Relaxed structures: In0.25Ga0.75As/Al0.0625Ga0.9375As on AlAs0.9375P0.0625(001)

Each layer is strained to the substrate's lattice, and an alloy is one quasirandom cell.

Bulk In0.25Ga0.75As, strained in its (001) plane (16 As, 12 Ga and 4 In atoms), relaxed in r2SCAN+rVV10:
32
Lattice="7.9946 0 0 0 7.9946 0 0 0 11.7226" pbc="T T T"
Ga 4.048 4.014 0.704
Ga 7.936 4.02 0.697
Ga 4.062 7.974 0.712
In 7.94 7.972 0.709
As 1.991 3.999 2.012
As 2.097 7.993 2.104
As 5.993 4.014 2.226
As 5.909 7.985 2.317
In 2.01 2.024 3.682
Ga 5.978 2.019 3.702
In 2.011 5.972 3.685
Ga 5.979 5.981 3.699
As 4.082 2.011 5.235
As 7.906 2 5.213
As 4.096 5.983 5.215
As 7.893 5.995 5.193
Ga 4.043 4.01 6.621
Ga 7.942 4.01 6.62
Ga 4.045 7.981 6.623
Ga 7.944 7.981 6.621
As 2.008 4.082 7.954
As 1.999 7.907 7.976
As 5.994 0.002 8.107
As 5.979 3.996 8.086
In 2.022 2.01 9.504
Ga 5.978 2.013 9.508
Ga 2.021 5.979 9.486
Ga 5.983 5.982 9.5
As 7.988 5.908 10.873
As 7.891 2.089 10.966
As 4.017 5.996 10.961
As 4.107 1.994 11.052

Bulk Al0.0625Ga0.9375As, strained in its (001) plane (Al0.0625Ga0.9375As), relaxed in r2SCAN+rVV10:
{"group": "P-4m2", "cell": {"a": 7.995, "c": 11.294}, "sites": [["Al", "1a", 0, 0, 0], ["As", "4j", 0, 0.2498, 0.875], ["As", "4j", 0, 0.25, 0.375], ["As", "4k", 0.25, 0.5, 0.125], ["As", "4k", 0.2501, 0.5, 0.6249], ["Ga", "1b", 0.5, 0.5, 0], ["Ga", "1c", 0.5, 0.5, 0.5], ["Ga", "1d", 0, 0, 0.5], ["Ga", "2g", 0, 0.5, 0.5], ["Ga", "2g", 0, 0.5, 0.9998], ["Ga", "8l", 0.25, 0.2502, 0.7499]]}

A superlattice of the two layers (2 Al, 48 As, 39 Ga and 7 In atoms), relaxed in r2SCAN:
96
Lattice="7.9946 0 0 0 7.9946 0 0 0 34.5247" pbc="T T T"
Ga 4.05 0.003 0.741
In 7.949 0.003 0.734
Ga 4.039 3.993 0.739
Ga 7.948 3.993 0.72
As 1.99 3.995 2.047
As 2.096 0.001 2.139
As 5.997 3.985 2.238
As 5.909 0.01 2.327
In 2.008 2.023 3.711
Ga 5.978 2.015 3.733
In 2.009 5.97 3.708
Ga 5.98 5.977 3.687
As 7.905 1.999 5.235
As 4.104 5.982 5.218
As 7.884 5.993 5.198
As 4.08 2.01 5.256
Ga 4.044 4.013 6.629
Ga 7.94 4.013 6.629
Ga 4.046 7.976 6.629
Ga 7.943 7.976 6.628
As 2.007 4.083 7.958
As 1.998 7.905 7.977
As 5.994 0 8.109
As 5.98 3.997 8.091
In 2.021 2.008 9.506
Ga 5.98 2.012 9.503
Ga 2.021 5.98 9.485
Ga 5.984 5.984 9.498
As 7.988 5.912 10.866
As 4.11 1.992 11.046
As 7.888 2.087 10.964
As 4.018 5.997 10.951
Ga 4.048 4.016 12.41
Ga 7.932 4.024 12.405
Ga 4.063 7.971 12.425
In 7.936 7.969 12.43
As 1.99 4.002 13.707
As 2.1 7.992 13.813
As 5.988 4.025 13.929
As 5.903 7.976 14.034
In 2.013 2.031 15.373
Ga 5.972 2.028 15.387
In 2.013 5.965 15.382
Ga 5.97 5.974 15.427
As 4.083 2.025 16.922
As 7.9 2.002 16.881
As 4.075 5.973 16.941
As 7.907 5.995 16.899
Ga 4.033 0.005 18.306
Al 7.961 0.005 18.29
Ga 4.03 3.994 18.35
Ga 7.956 3.995 18.299
As 1.995 0.004 19.673
As 6.003 0.003 19.746
As 1.985 3.995 19.692
As 6.005 3.996 19.767
Ga 1.995 1.996 21.108
Ga 1.996 6 21.102
Ga 5.997 1.995 21.157
Ga 5.997 6.001 21.152
As 0.01 1.997 22.539
As 3.985 1.999 22.536
As 0.011 5.999 22.536
As 3.985 5.997 22.532
Ga 0.005 0 23.942
Ga 3.991 0 23.943
Ga 0.005 3.998 23.942
Ga 3.991 3.998 23.942
As 5.998 0 25.344
As 5.995 3.998 25.347
As 1.995 0 25.351
As 1.998 3.998 25.354
Ga 1.995 1.997 26.756
Ga 5.999 1.997 26.757
Ga 1.995 5.998 26.756
Ga 5.999 5.998 26.757
As 0.004 1.994 28.174
As 3.994 1.988 28.156
As 0.004 6 28.174
As 3.994 6.007 28.155
Ga 3.992 3.998 29.535
Al 0.01 -0.001 29.59
Ga 3.992 0 29.584
Ga 0.007 3.998 29.579
As 5.973 3.998 30.942
As 2.025 3.999 30.977
As 2.004 7.993 31.018
As 5.996 7.994 30.981
Ga 2.027 2.018 32.413
Ga 5.977 2.017 32.363
Ga 2.028 5.977 32.419
Ga 5.978 5.978 32.365
As 7.974 2.088 33.742
As 7.972 5.907 33.75
As 4.031 2 33.839
As 4.033 5.994 33.846
